Relaxed structures: BaPtWO6

In BaPtWO6, every Ba atom was replaced by Ca or Sr. Each began in the structure of BaPtWO6, and the atoms and the lattice relaxed within its symmetry.

BaPtWO6 (P312), relaxed in LDA (Quantum ESPRESSO):
{"group": "P312", "cell": {"a": 5.257, "c": 5.576}, "sites": [["Ba", "1c", "1/3", "2/3", 0], ["O", "6l", 0.3233, 0.043, 0.692], ["Pt", "1f", "2/3", "1/3", 0.5], ["W", "1b", 0, 0, 0.5]]}

BaPtWO6 (P312), relaxed in vdW-DF-C09 (SIESTA):
{"group": "P312", "cell": {"a": 5.311, "c": 5.615}, "sites": [["Ba", "1c", "1/3", "2/3", 0], ["O", "6l", 0.3219, 0.0438, 0.694], ["Pt", "1f", "2/3", "1/3", 0.5], ["W", "1b", 0, 0, 0.5]]}

CaPtWO6 (P312), relaxed in r2SCAN (our DFT code):
{"group": "P312", "cell": {"a": 5.203, "c": 4.987}, "sites": [["Ca", "1c", "1/3", "2/3", 0], ["O", "6l", 0.3203, 0.0266, 0.7143], ["Pt", "1f", "2/3", "1/3", 0.5], ["W", "1b", 0, 0, 0.5]]}

CaPtWO6 (P312), relaxed in vdW-DF-C09 (SIESTA):
{"group": "P312", "cell": {"a": 5.217, "c": 4.911}, "sites": [["Ca", "1c", "1/3", "2/3", 0], ["O", "6l", 0.3214, 0.0278, 0.7199], ["Pt", "1f", "2/3", "1/3", 0.5], ["W", "1b", 0, 0, 0.5]]}

SrPtWO6 (P312), relaxed in r2SCAN (our DFT code):
{"group": "P312", "cell": {"a": 5.254, "c": 5.322}, "sites": [["O", "6l", 0.3206, 0.0352, 0.7017], ["Pt", "1f", "2/3", "1/3", 0.5], ["Sr", "1c", "1/3", "2/3", 0], ["W", "1b", 0, 0, 0.5]]}

SrPtWO6 (P312), relaxed in vdW-DF-C09 (SIESTA):
{"group": "P312", "cell": {"a": 5.274, "c": 5.239}, "sites": [["O", "6l", 0.3218, 0.0371, 0.7068], ["Pt", "1f", "2/3", "1/3", 0.5], ["Sr", "1c", "1/3", "2/3", 0], ["W", "1b", 0, 0, 0.5]]}

SrPtWO6 (P312), held on the lattice of BaPtWO6, relaxed in r2SCAN (our DFT code):
{"group": "P312", "cell": {"a": 5.294, "c": 5.704}, "sites": [["O", "6l", 0.3197, 0.0345, 0.6894], ["Pt", "1f", "2/3", "1/3", 0.5], ["Sr", "1c", "1/3", "2/3", 0], ["W", "1b", 0, 0, 0.5]]}

SrPtWO6 (P312), held on the lattice of BaPtWO6, relaxed in PBEsol (our DFT code):
{"group": "P312", "cell": {"a": 5.284, "c": 5.638}, "sites": [["O", "6l", 0.3208, 0.0347, 0.6913], ["Pt", "1f", "2/3", "1/3", 0.5], ["Sr", "1c", "1/3", "2/3", 0], ["W", "1b", 0, 0, 0.5]]}

SrPtWO6 (P312), held on the lattice of BaPtWO6, relaxed in LDA (Quantum ESPRESSO):
{"group": "P312", "cell": {"a": 5.257, "c": 5.577}, "sites": [["O", "6l", 0.3222, 0.0344, 0.6923], ["Pt", "1f", "2/3", "1/3", 0.5], ["Sr", "1c", "1/3", "2/3", 0], ["W", "1b", 0, 0, 0.5]]}

SrPtWO6 (P312), held on the lattice of BaPtWO6, relaxed in vdW-DF-C09 (SIESTA):
{"group": "P312", "cell": {"a": 5.311, "c": 5.616}, "sites": [["O", "6l", 0.3208, 0.0354, 0.6941], ["Pt", "1f", "2/3", "1/3", 0.5], ["Sr", "1c", "1/3", "2/3", 0], ["W", "1b", 0, 0, 0.5]]}
